Relaxed structures: Ge/Si0.71875Ge0.28125 on Ge(110)

Each layer is strained to the substrate's lattice, and an alloy is one quasirandom cell.

A superlattice of the two layers (Ge82Si46), relaxed in r2SCAN:
128
Lattice="7.9903 0 0 0 11.3 0 0 0 31.3171" pbc="T T T"
Ge 0.006 0.022 0.967
Ge 3.989 0.033 0.973
Ge 2.006 4.203 0.958
Ge 5.985 4.226 0.993
Ge 0.005 5.633 1.006
Ge 3.991 5.658 0.973
Ge 2.006 9.891 0.997
Ge 5.985 9.902 0.984
Ge 0 1.41 2.99
Ge 3.995 1.416 2.994
Ge 1.998 2.829 2.989
Ge 5.992 2.829 3.001
Ge 0.002 7.057 2.997
Ge 3.993 7.063 2.984
Ge 1.996 8.482 2.997
Ge 5.994 8.483 2.985
Ge -0.001 0.002 4.993
Ge 3.995 0.001 4.992
Ge 1.997 4.242 4.99
Ge 5.993 4.241 4.998
Ge 3.996 5.656 4.99
Ge 7.989 5.657 5.001
Ge 1.997 9.888 4.997
Ge 5.993 9.885 4.993
Ge -0.001 1.415 6.995
Ge 3.995 1.413 6.993
Ge 1.998 2.829 6.993
Ge 5.992 2.829 6.997
Ge 0 7.066 7
Ge 3.995 7.064 6.994
Ge 1.998 8.479 6.997
Ge 5.992 8.479 6.998
Ge 0 0.005 8.998
Ge 3.995 0.006 8.998
Ge 1.997 4.238 8.998
Ge 5.993 4.238 8.999
Ge 0 5.653 8.995
Ge 3.995 5.653 8.996
Ge 1.998 9.891 8.995
Ge 5.992 9.891 8.999
Ge 0 1.413 11.002
Ge 3.995 1.416 11.001
Ge 1.997 2.831 11.004
Ge 5.993 2.828 11.001
Ge 0 7.064 10.992
Ge 3.994 7.065 10.996
Ge 1.997 8.48 10.993
Ge 5.993 8.48 11.001
Ge 0 0.006 13.007
Ge 3.995 0.009 13.005
Ge 1.998 4.236 13.012
Ge 5.991 4.237 13.001
Ge 3.997 5.659 13
Ge 7.988 5.657 12.991
Ge 2 9.886 12.995
Ge 5.99 9.887 13.006
Ge 4.001 1.4 15.025
Ge 7.984 1.406 15.021
Ge 2 2.836 15.031
Ge 5.99 2.846 15.018
Ge 4 7.044 15.023
Ge 7.985 7.066 14.989
Ge 2.001 8.478 14.997
Ge 5.989 8.503 15.031
Si 7.962 0.006 16.976
Si 2.022 4.248 16.982
Si 5.968 4.248 16.973
Ge 0 5.625 16.971
Si 3.996 5.6 16.953
Ge 1.993 9.935 16.972
Si 5.996 9.93 16.98
Si 4.022 11.291 16.979
Si 7.986 1.464 18.84
Si 3.999 1.428 18.859
Si 2.012 2.798 18.856
Si 5.978 2.804 18.851
Ge 3.997 7.073 18.865
Si 7.989 7.122 18.859
Si 1.983 8.464 18.875
Si 6.008 8.486 18.862
Si 5.965 4.229 20.738
Ge 0 5.597 20.726
Si 2.029 9.907 20.738
Si 5.962 9.918 20.746
Si 2.026 4.205 20.77
Si 3.995 5.598 20.785
Ge 0.005 11.294 20.765
Si 3.991 11.297 20.756
Si 0.023 1.429 22.706
Si 3.973 1.394 22.684
Si 2.006 2.796 22.692
Ge 5.985 2.801 22.683
Si 4 7.013 22.687
Ge 7.986 7.068 22.678
Ge 2.038 8.461 22.663
Ge 5.952 8.485 22.687
Si 4.018 0.016 24.615
Si 7.968 0.022 24.607
Si 2.029 4.215 24.604
Si 5.962 4.236 24.627
Ge 0.003 5.609 24.641
Si 3.993 5.606 24.591
Ge 2.001 9.934 24.634
Si 5.989 9.938 24.623
Si 3.999 1.429 26.514
Si 7.986 1.461 26.492
Si 2.013 2.797 26.505
Si 5.977 2.807 26.513
Si 0 7.115 26.526
Ge 3.996 7.072 26.515
Si 1.982 8.465 26.54
Si 6.008 8.491 26.509
Si 2.024 4.212 28.411
Si 5.966 4.234 28.399
Ge 0.001 5.597 28.4
Si 3.994 5.597 28.438
Si 2.026 9.909 28.402
Si 5.965 9.917 28.397
Ge 0.005 11.29 28.415
Si 3.991 11.289 28.405
Si 0.028 1.438 30.339
Si 3.968 1.408 30.312
Si 2.004 2.788 30.313
Ge 5.986 2.783 30.322
Si 3.995 7.032 30.321
Ge 2.037 8.461 30.324
Ge 5.954 8.461 30.315
Ge 0 7.069 30.35
